Relaxed point defects in BaBi2O4 (C2/m)

Each is one defect in a periodic cell, named by the atoms that it adds and removes. Nearby atoms may have rearranged, and its site needn't be the most stable one. Unless it was free, the lattice is the bulk crystal's, which may come from another functional.

Sc in place of one Ba atom (Ba7Bi16O32Sc, charge +1), loosely relaxed in r2SCAN+rVV10:
56
Lattice="0.4876 -8.8505 -6.0565 -0.4876 -8.8505 6.0565 -9.3063 -2.2126 -6.5615" pbc="T T T"
O -7.806 -11.054 -11.728
Ba -3.978 -8.903 -7.963
Bi -7.322 -15.526 -7.493
Bi -7.337 -11.07 -7.514
Bi -7.336 -6.594 -7.512
O -5.303 -6.664 -7.417
O -5.33 -11.054 -7.234
O -7.364 -13.296 -6.864
O -7.429 -8.828 -6.893
O -7.419 -4.38 -6.902
O -1.598 -11.068 -5.794
O -7.847 -11.056 -5.407
O -7.593 -6.572 -5.364
O -7.583 -15.551 -5.346
O -3.589 -13.291 -5.326
O -3.605 -8.827 -5.332
Bi -1.58 -8.839 -5.08
Bi -7.903 -17.857 -4.816
Ba -4.786 -15.519 -4.761
Bi -8.016 -13.311 -4.816
Bi -8.054 -8.808 -4.84
Ba -4.802 -6.607 -4.762
Bi -7.915 -4.269 -4.835
Ba -4.866 -11.059 -4.717
O -6.012 -18.358 -4.137
O -6.02 -3.791 -4.149
O -6.255 -13.24 -3.763
O -6.308 -8.88 -3.773
O -3.108 -2.215 -2.933
O -3.008 -15.449 -2.778
O -3.022 -6.663 -2.785
O -3.029 -11.069 -2.656
Ba -4.474 -4.367 -1.91
Ba -4.431 -13.266 -1.808
Ba -4.432 -8.866 -1.816
Bi -1.371 -2.202 -1.754
Bi -1.294 -15.474 -1.661
Bi -1.193 -11.07 -1.721
Bi -1.303 -6.666 -1.678
Bi -7.728 -11.056 -1.514
O -5.777 -6.62 -1.357
O -1.646 -17.694 -1.159
O -1.605 -4.436 -1.153
O -1.583 -13.244 -1.075
O -1.584 -8.896 -1.089
O -7.867 -8.887 -0.819
O -5.794 -11.069 -0.742
O -2.102 -15.448 0.326
O -2.13 -6.683 0.303
O -1.544 -11.068 0.417
O -4.022 -12.881 0.802
O -4.024 -9.258 0.781
Bi -1.999 -13.206 1.047
Bi -2 -8.931 1.032
Bi -2.065 -4.44 0.968
Sc -5.143 -11.062 1.214

Sc in place of one Ba atom (Ba7Bi16O32Sc, charge +1), relaxed in HSE06:
56
Lattice="0.4876 -8.8505 -6.0565 -0.4876 -8.8505 6.0565 -9.3063 -2.2126 -6.5615" pbc="T T T"
O -7.773 -11.054 -11.68
Ba -4.011 -8.907 -7.955
Bi -7.369 -11.069 -7.453
Bi -7.355 -6.599 -7.459
Bi -7.34 -15.521 -7.443
O -5.335 -6.664 -7.393
O -5.37 -11.054 -7.21
O -7.476 -8.828 -6.86
O -7.44 -4.38 -6.878
O -7.416 -13.295 -6.838
O -1.542 -11.07 -5.822
O -3.555 -13.29 -5.353
O -7.841 -11.055 -5.365
O -3.571 -8.831 -5.355
O -7.567 -15.552 -5.312
O -7.577 -6.57 -5.327
Bi -1.556 -8.841 -5.134
Bi -7.861 -17.859 -4.798
Ba -4.761 -15.504 -4.767
Bi -7.996 -13.311 -4.788
Bi -8.02 -8.809 -4.802
Ba -4.776 -6.623 -4.769
Bi -7.873 -4.265 -4.816
Ba -4.833 -11.059 -4.719
O -5.976 -18.347 -4.15
O -5.985 -3.795 -4.162
O -6.213 -13.234 -3.805
O -6.256 -8.885 -3.804
O -3.168 -2.214 -2.9
O -3.074 -6.666 -2.752
O -3.059 -15.452 -2.746
O -3.074 -11.07 -2.617
Ba -4.507 -4.364 -1.907
Ba -4.456 -13.267 -1.809
Ba -4.458 -8.865 -1.813
Bi -1.406 -2.204 -1.795
Bi -1.324 -15.475 -1.694
Bi -1.233 -11.071 -1.745
Bi -1.331 -6.665 -1.714
Bi -7.737 -11.055 -1.461
O -5.807 -6.617 -1.33
O -1.655 -17.697 -1.195
O -1.622 -4.436 -1.198
O -1.591 -13.246 -1.114
O -1.594 -8.895 -1.125
O -7.896 -8.886 -0.798
O -5.809 -11.067 -0.725
O -2.057 -15.449 0.305
O -2.085 -6.684 0.279
O -1.518 -11.068 0.385
O -3.994 -12.875 0.779
O -3.995 -9.263 0.763
Bi -2.041 -4.441 0.906
Bi -1.984 -13.199 0.989
Bi -1.981 -8.937 0.979
Sc -5.135 -11.061 1.213

Sc in place of one Ba atom (Ba7Bi16O32Sc, atomic moments summing to 0.6 μB), loosely relaxed in HSE06:
56
Lattice="0.4876 -8.8505 -6.0565 -0.4876 -8.8505 6.0565 -9.3063 -2.2126 -6.5615" pbc="T T T"
O -7.788 -11.053 -11.662
Ba -3.999 -8.904 -7.961
Bi -7.369 -15.503 -7.43
Bi -7.388 -11.062 -7.444
O -5.342 -6.673 -7.398
Bi -7.373 -6.594 -7.448
O -5.377 -11.047 -7.214
O -7.458 -4.376 -6.853
O -7.457 -13.284 -6.815
O -7.534 -8.815 -6.842
O -1.507 -11.071 -5.855
O -3.547 -13.29 -5.353
O -3.56 -8.843 -5.361
O -7.602 -15.544 -5.297
O -7.844 -11.043 -5.347
O -7.576 -6.564 -5.307
Bi -1.534 -8.855 -5.153
Bi -7.876 -17.849 -4.768
Ba -4.796 -15.488 -4.757
Bi -8.037 -8.797 -4.763
Ba -4.772 -6.646 -4.777
Bi -7.876 -4.26 -4.774
Bi -8.028 -13.297 -4.743
Ba -4.845 -11.059 -4.719
O -5.973 -18.328 -4.151
O -5.976 -3.775 -4.142
O -6.209 -13.243 -3.801
O -6.233 -8.874 -3.818
O -3.19 -2.21 -2.918
O -3.071 -15.446 -2.754
O -3.093 -6.658 -2.744
O -3.095 -11.06 -2.614
Ba -4.504 -4.368 -1.905
Ba -4.461 -13.262 -1.797
Bi -1.223 -11.061 -1.785
Ba -4.467 -8.86 -1.795
Bi -1.389 -2.205 -1.849
Bi -1.318 -15.472 -1.721
Bi -1.32 -6.669 -1.745
Bi -7.762 -11.053 -1.446
O -5.827 -6.606 -1.319
O -1.637 -17.697 -1.22
O -1.614 -4.441 -1.223
O -1.593 -13.24 -1.132
O -1.592 -8.894 -1.139
O -7.939 -8.878 -0.785
O -5.818 -11.063 -0.723
O -2.045 -15.448 0.288
O -2.036 -6.679 0.27
O -1.488 -11.064 0.365
O -3.987 -12.851 0.777
O -3.989 -9.263 0.771
Bi -2.025 -4.441 0.884
Bi -1.968 -13.196 0.974
Bi -1.964 -8.934 0.974
Sc -5.13 -11.059 1.226
